Relaxed crystal structures

AcF3 (P63/mmc), relaxed in r2SCAN+rVV10:
{"group": "P6_3/mmc", "cell": {"a": 4.278, "c": 7.554}, "sites": [["Ac", "2c", "1/3", "2/3", 0.25], ["F", "2b", 0, 0, 0.25], ["F", "4f", "1/3", "2/3", 0.5822]]}

Pb2AcF7 (I4/mmm), relaxed in r2SCAN+rVV10:
{"group": "I4/mmm", "cell": {"a": 4.07, "c": 18.663}, "sites": [["Ac", "2a", 0, 0, 0], ["Pb", "4e", 0, 0, 0.3311], ["F", "8g", 0, 0.5, 0.0896], ["F", "4d", 0, 0.5, 0.25], ["F", "2b", 0, 0, 0.5]]}

PbAcClF4 (R3m), relaxed in r2SCAN+rVV10:
{"group": "R3m", "cell": {"a": 4.277, "c": 23.63}, "sites": [["Cl", "3a", 0, 0, 0], ["Ac", "3a", 0, 0, 0.754], ["Pb", "3a", 0, 0, 0.2343], ["F", "3a", 0, 0, 0.4177], ["F", "3a", 0, 0, 0.1294], ["F", "3a", 0, 0, 0.8536], ["F", "3a", 0, 0, 0.5708]]}

SrAcClF4 (R3m), relaxed in r2SCAN+rVV10:
{"group": "R3m", "cell": {"a": 4.243, "c": 23.684}, "sites": [["Cl", "3a", 0, 0, 0], ["Ac", "3a", 0, 0, 0.7558], ["Sr", "3a", 0, 0, 0.2359], ["F", "3a", 0, 0, 0.4179], ["F", "3a", 0, 0, 0.1298], ["F", "3a", 0, 0, 0.8557], ["F", "3a", 0, 0, 0.5782]]}

AcGaF6 (R-3m), relaxed in r2SCAN+rVV10:
{"group": "R-3m", "cell": {"a": 7.111, "c": 6.917}, "sites": [["Ga", "3a", 0, 0, 0], ["Ac", "3b", 0, 0, 0.5], ["F", "18h", 0.1195, 0.239, 0.1691]]}

AcGaF6 (R-3), relaxed in r2SCAN+rVV10:
{"group": "R-3", "cell": {"a": 7.025, "c": 6.882}, "sites": [["Ga", "3a", 0, 0, 0], ["Ac", "3b", 0, 0, 0.5], ["F", "18f", 0.07, 0.2358, 0.1711]]}

Pb2AcF7 (R3m), relaxed in r2SCAN+rVV10:
{"group": "R3m", "cell": {"a": 4.23, "c": 30.79}, "sites": [["Pb", "3a", 0, 0, 0], ["Pb", "3a", 0, 0, 0.2318], ["Ac", "3a", 0, 0, 0.4497], ["F", "3a", 0, 0, 0.0779], ["F", "3a", 0, 0, 0.1579], ["F", "3a", 0, 0, 0.3656], ["F", "3a", 0, 0, 0.5325], ["F", "3a", 0, 0, 0.6427], ["F", "3a", 0, 0, 0.7844], ["F", "3a", 0, 0, 0.9147]]}

PbAcSnF7 (R3m), relaxed in r2SCAN+rVV10:
{"group": "R3m", "cell": {"a": 4.232, "c": 29.769}, "sites": [["Pb", "3a", 0, 0, 0], ["Sn", "3a", 0, 0, 0.2354], ["Ac", "3a", 0, 0, 0.453], ["F", "3a", 0, 0, 0.0814], ["F", "3a", 0, 0, 0.1651], ["F", "3a", 0, 0, 0.3683], ["F", "3a", 0, 0, 0.5377], ["F", "3a", 0, 0, 0.6478], ["F", "3a", 0, 0, 0.7896], ["F", "3a", 0, 0, 0.9062]]}
